Relaxed surfaces of Tl2SnAs2O6 (P-3m1)

Miller indices refer to the conventional cell with roughly a = 5.7 Å, c = 7.3 Å. A slab's termination, or an adsorbate's site, needn't be the most stable one. Unless it was free, the lattice is the bulk crystal's, which may come from another functional.

A (0001) slab (4 As, 12 O, 2 Sn and 4 Tl atoms), relaxed in r2SCAN+rVV10:
22
Lattice="5.5663 0 0 -2.7832 4.8206 0 0 0 26.3787" pbc="T T F"
Tl 2.783 1.607 7.247
O 0 1.646 8.509
O -1.357 3.997 8.509
O 1.357 3.997 8.509
As 0 3.214 9.321
Sn 0 0 9.781
As 2.783 1.607 10.246
O 1.428 0.824 11.06
O 4.139 0.824 11.06
O 2.783 3.172 11.06
Tl 0 3.214 12.365
Tl 2.783 1.607 14.013
O 0 1.648 15.319
O -1.356 3.996 15.319
O 1.356 3.996 15.319
As 0 3.214 16.132
Sn 0 0 16.598
As 2.783 1.607 17.058
O 1.426 0.823 17.87
O 4.141 0.823 17.87
O 2.783 3.174 17.87
Tl 0 3.214 19.132

A (0001) slab (6 As, 18 O, 3 Sn and 6 Tl atoms), relaxed in r2SCAN+rVV10 with the first 13 atoms held:
33
Lattice="5.5663 0 0 -2.7832 4.8206 0 0 0 33.1792" pbc="T T F"
Tl 0 3.214 12.378
Tl 2.783 1.607 14.001
O 0 1.648 15.314
O -1.356 3.996 15.314
O 1.356 3.996 15.314
As 0 3.214 16.135
Sn 0 0 16.59
As 2.783 1.607 17.044
O 1.427 0.824 17.865
O 4.139 0.824 17.865
O 2.783 3.172 17.865
Tl 0 3.214 19.179
Tl 2.783 1.607 20.801
Tl 2.783 1.607 7.254
O 0 1.647 8.518
O -1.357 3.997 8.518
O 1.357 3.997 8.518
As 0 3.214 9.33
Sn 0 0 9.789
As 2.783 1.607 10.254
O 1.428 0.824 11.068
O 4.139 0.824 11.068
O 2.783 3.172 11.068
O 0 1.649 22.111
O -1.355 3.996 22.111
O 1.355 3.996 22.111
As 0 3.214 22.925
Sn 0 0 23.39
As 2.783 1.607 23.849
O 1.426 0.823 24.661
O 4.14 0.823 24.661
O 2.783 3.174 24.661
Tl 0 3.214 25.925

A (0001) slab with CO added as an adsorbate (4 As, 1 C, 13 O, 2 Sn and 4 Tl atoms), relaxed in r2SCAN+rVV10 with the first 15 atoms held:
24
Lattice="5.5663 0 0 -2.7832 4.8206 0 0 0 26.3787" pbc="T T F"
Tl 2.783 1.607 5.997
O 0 1.646 7.259
O -1.357 3.997 7.259
O 1.357 3.997 7.259
As 0 3.214 8.071
Sn 0 0 8.531
As 2.783 1.607 8.996
O 1.428 0.824 9.81
O 4.139 0.824 9.81
O 2.783 3.172 9.81
Tl 0 3.214 11.115
Tl 2.783 1.607 12.763
O 0 1.648 14.069
O -1.356 3.996 14.069
O 1.356 3.996 14.069
As 0 3.214 14.885
Sn -2.781 4.819 15.345
As 2.793 1.599 15.804
O 1.422 0.838 16.618
O 4.148 0.823 16.627
O 2.766 3.169 16.609
Tl 0.19 3.067 17.893
C 2.902 1.817 19.78
O 3.446 0.884 20.103

A (0001) slab (4 As, 12 O, 2 Sn and 4 Tl atoms), relaxed in HSE06+D4 with the first 15 atoms held:
22
Lattice="5.5663 0 0 -2.7832 4.8206 0 0 0 26.3787" pbc="T T F"
Tl 2.783 1.607 5.997
O 0 1.646 7.259
O -1.357 3.997 7.259
O 1.357 3.997 7.259
As 0 3.214 8.071
Sn 0 0 8.531
As 2.783 1.607 8.996
O 1.428 0.824 9.81
O 4.139 0.824 9.81
O 2.783 3.172 9.81
Tl 0 3.214 11.115
Tl 2.783 1.607 12.763
O 0 1.648 14.069
O -1.356 3.996 14.069
O 1.356 3.996 14.069
As 0 3.214 14.87
Sn 0 0 15.333
As 2.783 1.607 15.79
O 1.429 0.825 16.589
O 4.138 0.825 16.589
O 2.783 3.171 16.589
Tl 0 3.214 17.881

A (0001) slab with CO added as an adsorbate (4 As, 1 C, 13 O, 2 Sn and 4 Tl atoms), relaxed in HSE06+D4 with the first 15 atoms held:
24
Lattice="5.5663 0 0 -2.7832 4.8206 0 0 0 26.3787" pbc="T T F"
Tl 2.783 1.607 5.997
O 0 1.646 7.259
O -1.357 3.997 7.259
O 1.357 3.997 7.259
As 0 3.214 8.071
Sn 0 0 8.531
As 2.783 1.607 8.996
O 1.428 0.824 9.81
O 4.139 0.824 9.81
O 2.783 3.172 9.81
Tl 0 3.214 11.115
Tl 2.783 1.607 12.763
O 0 1.648 14.069
O -1.356 3.996 14.069
O 1.356 3.996 14.069
As 0 3.214 14.871
Sn -2.782 4.819 15.333
As 2.786 1.603 15.788
O 1.43 0.825 16.589
O 4.138 0.822 16.591
O 2.779 3.167 16.585
Tl 0.054 3.202 17.884
C 2.808 2.063 19.942
O 3.102 1.008 20.187
